Relaxed structures: Fm-3m LaSe(100) on I-42d MgGeAs2(101)

8 cells of LaSe(100) on 4 of MgGeAs2(101), with [010] along [010]; the film is strained by +3.3% and −2.3% in the plane and +0.1% along its normal. The learned potential PET-MAD placed the film on the substrate, for up to three pairs of terminations. DFT then relaxed up to 6 Å on each side of the interface, with the rest of the substrate held and the rest of the film rigid, and the same atoms of each slab alone.

The interface (80 As, 40 Ge, 32 La, 40 Mg and 32 Se atoms), relaxed in r2SCAN+rVV10:
224
Lattice="-11.8884 0 0 5.9442 -12.5655 0 0 0 50.4" pbc="T T F"
As -8.009 -6.7 6.783
As -5.037 -0.418 6.783
Mg 0.633 -10.438 7.629
Mg -8.283 -4.155 7.629
As 1.858 -7.862 7.838
As -7.058 -1.579 7.838
As -4.357 -8.292 7.894
As -1.384 -2.01 7.894
Mg -5.249 -10.773 8.134
Mg -2.277 -4.49 8.134
Ge -2.94 -12.351 8.228
Ge 0.033 -6.068 8.228
Ge -6.196 -6.765 8.544
Ge -3.224 -0.482 8.544
As 4.115 -10.945 9.008
As -4.801 -4.662 9.008
As -1.499 -10.523 9.127
As 1.474 -4.24 9.127
Ge -2.866 -8.611 9.816
Ge 0.106 -2.329 9.816
Ge 2.981 -8.896 9.851
Ge -5.935 -2.614 9.851
As -1.34 -6.728 10.278
As -10.256 -0.445 10.278
As -7.48 -7.1 10.532
As -4.508 -0.817 10.532
Mg -0.044 -11.304 11.148
Mg -8.961 -5.021 11.148
Mg -6.013 -11.197 11.162
Mg -3.041 -4.914 11.162
As 1.593 -9.388 11.799
As -4.246 -9.278 11.766
As -7.323 -3.106 11.799
As -1.274 -2.995 11.766
Mg -5.944 -7.403 12.48
Mg 0 -7.403 12.48
Mg -8.916 -1.121 12.48
Mg -2.972 -1.121 12.48
As -1.486 -11.694 13.264
As 4.458 -11.694 13.264
As -4.458 -5.412 13.264
As 1.486 -5.412 13.264
Ge -2.972 -9.842 13.79
Ge 2.972 -9.842 13.79
Ge -5.944 -3.559 13.79
Ge 0 -3.559 13.79
As -7.577 -7.92 14.444
As -1.633 -7.92 14.444
As -10.549 -1.637 14.444
As -4.605 -1.637 14.444
Ge -5.944 -12.28 15.099
Ge 0 -12.28 15.099
Ge -8.916 -5.997 15.099
Ge -2.972 -5.997 15.099
As -4.458 -10.428 15.624
As 1.486 -10.428 15.624
As -7.43 -4.145 15.624
As -1.486 -4.145 15.624
Mg -5.944 -8.436 16.408
Mg 0 -8.436 16.408
Mg -8.916 -2.153 16.408
Mg -2.972 -2.153 16.408
As -4.311 -6.514 17.063
As 1.633 -6.514 17.063
As -7.283 -0.231 17.063
As -1.339 -0.231 17.063
Mg -2.972 -10.874 17.718
Mg 2.972 -10.874 17.718
Mg -5.944 -4.591 17.718
Mg 0 -4.591 17.718
As -7.43 -8.883 18.501
As -1.486 -8.883 18.501
As -10.402 -2.6 18.501
As -4.458 -2.6 18.501
Ge -2.972 -7.03 19.027
Ge 2.972 -7.03 19.027
Ge -5.944 -0.747 19.027
Ge 0 -0.747 19.027
As -4.605 -11.39 19.681
As 1.339 -11.39 19.681
As -7.577 -5.108 19.681
As -1.633 -5.108 19.681
Ge -5.944 -9.468 20.336
Ge 0 -9.468 20.336
Ge -8.916 -3.186 20.336
Ge -2.972 -3.186 20.336
As -4.458 -7.615 20.861
As 1.486 -7.615 20.861
As -7.43 -1.333 20.861
As -1.486 -1.333 20.861
Mg -2.972 -11.907 21.645
Mg 2.972 -11.907 21.645
Mg -5.944 -5.624 21.645
Mg 0 -5.624 21.645
As -1.339 -9.985 22.3
As 4.605 -9.985 22.3
As -4.311 -3.702 22.3
As 1.633 -3.702 22.3
Mg -2.972 -8.062 22.955
Mg 2.972 -8.062 22.955
Mg -5.944 -1.78 22.955
Mg 0 -1.78 22.955
As -4.458 -12.353 23.739
As 1.486 -12.353 23.739
As -7.43 -6.071 23.739
As -1.486 -6.071 23.739
Ge -5.944 -10.501 24.264
Ge 0 -10.501 24.264
Ge -8.916 -4.218 24.264
Ge -2.972 -4.218 24.264
As -4.605 -8.579 24.918
As 1.339 -8.579 24.918
As -7.577 -2.296 24.918
As -1.633 -2.296 24.918
Ge -5.944 -6.656 25.573
Ge 0 -6.656 25.573
Ge -8.916 -0.373 25.573
Ge -2.972 -0.373 25.573
As -1.486 -11.086 26.098
As 4.458 -11.086 26.098
As -4.458 -4.804 26.098
As 1.486 -4.804 26.098
Mg -2.972 -9.095 26.882
Mg 2.972 -9.095 26.882
Mg -5.944 -2.812 26.882
Mg 0 -2.812 26.882
As -1.318 -7.2 27.573
As -10.188 -0.972 27.554
As -4.303 -0.891 27.57
As -7.181 -7.255 27.66
Mg -5.901 -11.643 28.113
Mg -9.065 -5.398 28.137
Mg -2.974 -5.335 28.209
Mg -0.064 -11.55 28.317
As -7.484 -3.427 28.789
As 1.418 -9.467 28.856
As -1.325 -3.386 29.022
As -4.22 -9.822 29.081
Ge -2.847 -1.519 29.428
Ge -5.687 -7.959 29.536
Ge -0.045 -7.683 29.636
Ge -8.862 -1.524 29.561
As 4.341 -12.126 30.132
As 1.393 -5.878 30.349
As -1.7 -12.144 30.36
As -4.337 -6.074 30.387
Ge 3.018 -10.128 30.536
Ge -5.856 -4.134 30.473
Mg -7.968 -6.232 30.729
Ge 0.165 -3.832 31.04
Mg -5.318 -11.626 31.281
Ge -2.975 -10.047 31.268
As -4.246 -2.447 31.275
Mg -2.428 -4.396 31.433
As -10.448 -1.59 31.413
As -7.142 -8.591 31.462
As -1.474 -8.075 31.612
Mg -5.641 -0.366 31.678
As 1.636 -10.913 32.24
As -7.537 -4.148 32.187
La -8.786 -0.005 33.474
La 0.307 -3.041 34.001
La 0.239 -9.27 34.125
La -2.616 -6.459 34.051
La 3.143 -12.486 34.208
La -5.672 -9.368 34.18
La -8.52 -6.17 34.218
La -5.687 -3.251 34.24
Se -5.747 -12.479 34.324
Se 0.373 -6.176 34.444
Se -2.662 -3.183 34.439
Se -5.544 -6.351 34.492
Se -5.894 -0.164 34.457
Se -2.701 -9.545 34.56
Se 3.284 -9.233 34.607
Se -8.738 -2.935 34.709
Se 3.226 -12.549 37.315
Se -5.665 -9.409 37.337
Se 0.271 -9.396 37.322
Se -2.666 -6.271 37.308
Se -8.616 -6.244 37.342
Se 0.272 -3.105 37.317
La -5.683 -12.532 37.445
Se -2.725 -12.526 37.373
Se -5.661 -3.133 37.353
La 0.24 -12.556 37.482
La -2.693 -9.406 37.511
La 3.245 -9.41 37.514
La -5.637 -6.276 37.491
La 0.295 -6.237 37.476
La -2.685 -3.14 37.453
La -8.642 -3.096 37.558
Se -5.672 -12.537 40.451
La -2.699 -12.535 40.501
Se 0.272 -12.537 40.451
La 3.245 -12.535 40.501
La -5.671 -9.394 40.501
Se -2.7 -9.396 40.451
La 0.273 -9.394 40.501
Se 3.244 -9.396 40.451
La -8.643 -6.253 40.501
Se -5.672 -6.255 40.451
La -2.699 -6.253 40.501
Se 0.272 -6.255 40.451
Se -8.644 -3.113 40.451
La -5.671 -3.111 40.501
Se -2.7 -3.113 40.451
La 0.273 -3.111 40.501
La -5.675 -12.532 43.348
La 0.269 -12.532 43.348
La -2.703 -9.391 43.348
La 3.241 -9.391 43.348
La -5.675 -6.25 43.348
La 0.269 -6.25 43.348
La -8.647 -3.108 43.348
La -2.703 -3.108 43.348
Se -2.702 -12.532 43.649
Se 3.242 -12.532 43.649
Se -5.674 -9.391 43.649
Se 0.27 -9.391 43.649
Se -8.646 -6.249 43.649
Se -2.702 -6.249 43.649
Se -5.674 -3.108 43.649
Se 0.27 -3.108 43.649

The strained slab of Fm-3m LaSe(100) alone (32 La and 32 Se atoms), relaxed in r2SCAN+rVV10:
64
Lattice="-11.8884 0 0 5.9442 -12.5655 0 0 0 22.4" pbc="T T F"
Se -2.711 -9.426 6.482
Se 3.233 -9.426 6.482
Se -5.683 -6.285 6.482
Se 0.261 -6.285 6.482
Se -8.655 -3.144 6.482
Se -2.711 -3.144 6.482
Se -11.627 -0.002 6.482
Se -5.683 -0.002 6.482
La -5.683 -9.427 6.802
La 0.261 -9.427 6.802
La -8.655 -6.285 6.802
La -2.711 -6.285 6.802
La -5.683 -3.144 6.802
La 0.261 -3.144 6.802
La -8.655 -0.003 6.802
La -2.711 -0.003 6.802
La -2.71 -9.428 9.618
La 3.234 -9.428 9.618
La -5.682 -6.287 9.618
La 0.262 -6.287 9.618
La -8.654 -3.146 9.618
La -2.71 -3.146 9.618
La -11.626 -0.004 9.618
La -5.682 -0.004 9.618
Se -5.682 -9.428 9.727
Se 0.262 -9.428 9.727
Se -8.654 -6.287 9.727
Se -2.71 -6.287 9.727
Se -5.682 -3.146 9.727
Se 0.262 -3.146 9.727
Se -8.654 -0.004 9.727
Se -2.71 -0.004 9.727
La -5.681 -9.427 12.735
Se -2.709 -9.429 12.685
La 0.263 -9.427 12.735
Se 3.235 -9.429 12.685
La -8.653 -6.286 12.735
Se -5.681 -6.288 12.685
La -2.709 -6.286 12.735
Se 0.263 -6.288 12.685
Se -8.653 -3.146 12.685
La -5.681 -3.144 12.735
Se -2.709 -3.146 12.685
La 0.263 -3.144 12.735
Se -11.626 -0.005 12.685
La -8.653 -0.003 12.735
Se -5.681 -0.005 12.685
La -2.709 -0.003 12.735
La -2.712 -9.424 15.581
La 3.232 -9.424 15.581
La -5.684 -6.283 15.581
La 0.26 -6.283 15.581
La -8.657 -3.141 15.581
La -2.712 -3.141 15.581
La -11.629 0 15.581
La -5.685 0 15.581
Se -5.683 -9.424 15.883
Se 0.261 -9.424 15.883
Se -8.656 -6.283 15.883
Se -2.711 -6.283 15.883
Se -5.683 -3.141 15.883
Se 0.261 -3.141 15.883
Se -8.656 0 15.883
Se -2.711 0 15.883
